Relaxed surfaces of FeAu4 (I4/m)

Miller indices refer to the conventional cell with roughly a = 6.4 Å, c = 4.0 Å. A slab's termination, or an adsorbate's site, needn't be the most stable one. Unless it was free, the lattice is the bulk crystal's, which may come from another functional.

A (121) slab (24 Au and 6 Fe atoms), relaxed in r2SCAN:
30
Lattice="5.0272 0 0 -2.3578 7.1809 0 0 0 25.8361" pbc="T T F"
Au 0.934 1.419 7.047
Au 1.072 7.136 7.047
Au 1.042 4.241 7.076
Au -1.525 5.641 7.052
Fe 3.518 2.781 7.334
Au -0.639 4.249 9.427
Fe 1.909 5.635 9.363
Au -0.548 7.054 9.444
Au 4.294 1.284 9.467
Au 1.875 2.789 9.459
Au 0.365 5.606 11.741
Au -2.175 7.021 11.723
Fe 2.737 1.261 11.755
Au 0.273 2.688 11.788
Au 2.764 4.122 11.786
Au 3.681 2.647 14.048
Au 1.19 1.213 14.051
Fe 1.217 4.075 14.081
Au -1.256 5.496 14.113
Au 1.231 6.91 14.095
Au 4.594 1.088 16.41
Au 2.079 2.548 16.377
Au -0.339 4.053 16.369
Au 2.144 5.463 16.392
Fe -0.313 6.882 16.474
Fe 0.437 2.556 18.502
Au 2.912 1.096 18.76
Au 3.021 3.917 18.79
Au 0.525 5.381 18.79
Au -1.906 6.877 18.784

A (231) slab (32 Au and 8 Fe atoms), relaxed in r2SCAN:
40
Lattice="4.9348 0 0 1.1636 10.2347 0 0 0 27.0972" pbc="T T F"
Au 5.442 7.245 7.284
Au 2.903 8.534 7.507
Au 1.79 1.014 7.985
Fe 5.376 9.853 8.046
Au 4.283 2.359 8.328
Au 1.89 3.796 8.654
Au 4.338 5.143 8.914
Fe 1.959 6.468 9.371
Au 4.405 7.833 9.819
Au 1.97 9.288 10.154
Au 3.352 0.519 10.432
Au 0.88 1.89 10.757
Fe 3.424 3.279 10.978
Au 1.009 4.62 11.315
Au 3.481 5.947 11.702
Au 1.124 7.404 12.103
Au 3.574 8.839 12.445
Fe 4.934 0.001 12.716
Au 2.543 1.393 12.998
Au 4.997 2.778 13.349
Au 2.613 4.195 13.747
Au 5.067 5.58 14.099
Fe 2.677 6.973 14.381
Au 5.201 8.369 14.652
Au 2.716 9.804 14.994
Au 4.13 1.027 15.394
Au 1.667 2.353 15.782
Fe 4.187 3.695 16.119
Au 1.796 5.084 16.34
Au 4.259 6.455 16.665
Au 1.87 7.92 16.943
Au 4.369 9.375 17.278
Fe 0.716 0.505 17.726
Au 3.273 1.83 18.183
Au 0.786 3.178 18.443
Au 3.328 4.615 18.769
Au 0.887 5.96 19.112
Fe 3.399 7.355 19.05
Au 5.871 8.674 19.59
Au 3.332 9.963 19.813

A (110) slab (24 Au and 6 Fe atoms), relaxed in r2SCAN:
30
Lattice="5.0272 0 0 1.9369 7.2855 0 0 0 26.941" pbc="T T F"
Au 4.805 2.022 7.267
Au 3.26 5.664 7.267
Au 2.348 0.965 7.902
Au 5.83 4.607 7.902
Fe 3.283 3.523 8.83
Fe 6.765 7.166 8.83
Au 0.916 2.51 9.821
Au 4.398 6.153 9.821
Au 3.435 1.424 10.672
Au 1.89 5.067 10.672
Au 0.809 0.295 11.662
Au 4.291 3.938 11.662
Au 1.825 2.849 12.593
Au 5.307 6.491 12.593
Fe 4.295 1.738 13.47
Fe 2.75 5.381 13.47
Au 1.737 0.628 14.348
Au 5.219 4.271 14.348
Au 2.753 3.182 15.279
Au 6.235 6.825 15.279
Au 5.155 2.053 16.269
Au 3.61 5.695 16.269
Au 2.646 0.966 17.12
Au 6.128 4.609 17.12
Fe 3.761 3.596 18.111
Fe 2.216 7.239 18.111
Au 1.215 2.512 19.039
Au 4.697 6.155 19.039
Au 3.784 1.455 19.674
Au 2.239 5.098 19.674

A (301) slab (24 Au and 6 Fe atoms), relaxed in r2SCAN:
30
Lattice="6.5008 0 0 -3.273 6.8126 0 0 0 25.0644" pbc="T T F"
Au -0.586 2.493 7.285
Au 1.288 4.584 7.547
Au 1.929 1.863 8.044
Fe 3.11 6.672 8.121
Au 3.865 4.013 8.379
Au -0.793 6.036 8.791
Au 4.378 1.293 9.257
Fe -0.11 3.442 9.702
Au 1.792 5.516 10.125
Au 0.62 0.815 10.47
Au 2.512 2.827 10.873
Au -1.998 4.903 11.175
Fe 3.159 0.145 11.58
Au 5.058 2.193 11.903
Au 0.536 4.266 12.301
Au 2.504 6.313 12.764
Au 1.254 1.574 13.162
Fe 3.153 3.622 13.485
Au -1.464 5.677 13.889
Au 3.8 0.94 14.192
Au -0.809 2.953 14.595
Au 1.247 5.064 14.941
Fe -0.079 0.325 15.363
Au 1.934 2.473 15.808
Au 3.833 4.543 16.274
Au -0.825 6.567 16.686
Fe -0.071 3.908 16.944
Au 4.383 1.904 17.021
Au 1.752 5.996 17.518
Au 0.397 1.275 17.78
